Relaxed surfaces of SrCu3Al2 (Pnma)

Miller indices refer to the conventional cell with roughly a = 12.6 Å, b = 5.3 Å, c = 6.5 Å. A slab's termination, or an adsorbate's site, needn't be the most stable one. Unless it was free, the lattice is the bulk crystal's, which may come from another functional.

A (100) slab (8 Al, 12 Cu and 4 Sr atoms), relaxed in r2SCAN with the first 15 atoms held:
24
Lattice="5.2582 0 0 0 6.4869 0 0 0 27.0655" pbc="T T F"
Cu 1.315 6.082 6.649
Cu 3.944 0.188 6.899
Sr 1.315 2.401 7.729
Al 2.637 5.578 8.615
Al 5.25 5.578 8.615
Cu 3.944 1.112 9.33
Cu 3.944 3.618 9.362
Cu 1.315 0.366 10.33
Cu 1.315 4.334 10.273
Al 2.63 2.342 11.099
Al 5.257 2.342 11.099
Sr 3.944 5.556 11.828
Cu 1.315 3.778 12.737
Cu 3.944 2.709 13.186
Sr 1.315 0.931 14.095
Al 0.004 4.139 14.832
Al 2.625 4.139 14.832
Cu 3.944 6.094 15.632
Cu 3.944 2.153 15.655
Cu 1.315 2.854 16.609
Cu 1.315 5.439 16.565
Al 2.631 0.897 17.392
Al 5.256 0.897 17.392
Sr 3.944 4.147 18.055

A (100) slab with H added as an adsorbate (8 Al, 12 Cu, 1 H and 4 Sr atoms), relaxed in r2SCAN with the first 15 atoms held:
25
Lattice="5.2582 0 0 0 6.4869 0 0 0 27.0655" pbc="T T F"
Cu 1.315 6.082 6.649
Cu 3.944 0.188 6.899
Sr 1.315 2.401 7.729
Al 2.637 5.578 8.615
Al 5.25 5.578 8.615
Cu 3.944 1.112 9.33
Cu 3.944 3.618 9.362
Cu 1.315 0.366 10.33
Cu 1.315 4.334 10.273
Al 2.63 2.342 11.099
Al 5.257 2.342 11.099
Sr 3.944 5.556 11.828
Cu 1.315 3.778 12.737
Cu 3.944 2.709 13.186
Sr 1.315 0.931 14.095
Al 0.008 4.151 14.813
Al 2.622 4.152 14.813
Cu 3.944 2.19 15.63
Cu 3.944 6.084 15.593
Cu 1.316 2.919 16.692
Cu 1.316 5.39 16.669
Al 2.633 0.908 17.274
Al 5.257 0.908 17.274
H 1.316 4.155 17.863
Sr 3.945 4.162 18.059

A (100) slab with H added as an adsorbate (8 Al, 12 Cu, 1 H and 4 Sr atoms), relaxed in r2SCAN with the first 17 atoms held:
25
Lattice="5.2582 0 0 0 6.4869 0 0 0 27.0655" pbc="T T F"
Sr 3.944 4.152 6.516
Al 2.631 0.902 7.178
Al 5.257 0.902 7.178
Cu 1.315 2.86 7.964
Cu 1.315 5.443 8.006
Cu 3.944 2.159 8.914
Cu 3.944 6.1 8.937
Al 0.001 4.145 9.741
Al 2.628 4.145 9.741
Sr 1.315 0.931 10.47
Cu 3.944 2.709 11.379
Cu 1.315 3.778 11.828
Sr 3.944 5.556 12.737
Al 2.63 2.342 13.466
Al 5.257 2.342 13.466
Cu 1.315 0.366 14.236
Cu 1.315 4.334 14.292
Cu 3.906 1.122 15.238
Cu 3.897 3.638 15.206
Al 5.235 5.578 15.9
Al 2.619 5.617 16.086
Sr 1.262 2.458 16.875
Cu 4.047 0.329 17.678
Cu 1.21 6.213 17.944
H 0.097 0.736 18.689

A (100) slab with N added as an adsorbate (8 Al, 12 Cu, 1 N and 4 Sr atoms), relaxed in r2SCAN with the first 15 atoms held:
25
Lattice="5.2582 0 0 0 6.4869 0 0 0 27.0655" pbc="T T F"
Cu 1.315 6.082 6.649
Cu 3.944 0.188 6.899
Sr 1.315 2.401 7.729
Al 2.637 5.578 8.615
Al 5.25 5.578 8.615
Cu 3.944 1.112 9.33
Cu 3.944 3.618 9.362
Cu 1.315 0.366 10.33
Cu 1.315 4.334 10.273
Al 2.63 2.342 11.099
Al 5.257 2.342 11.099
Sr 3.944 5.556 11.828
Cu 1.315 3.778 12.737
Cu 3.944 2.709 13.186
Sr 1.315 0.931 14.095
Al 2.636 4.113 14.824
Al 5.252 4.113 14.824
Cu 3.944 6.146 15.483
Cu 3.944 2.136 15.657
Cu 1.315 5.383 16.486
Cu 1.315 2.853 16.663
Al 0.001 0.825 17.407
Al 2.628 0.825 17.407
Sr 3.944 4.327 18.206
N 3.944 0.244 18.513
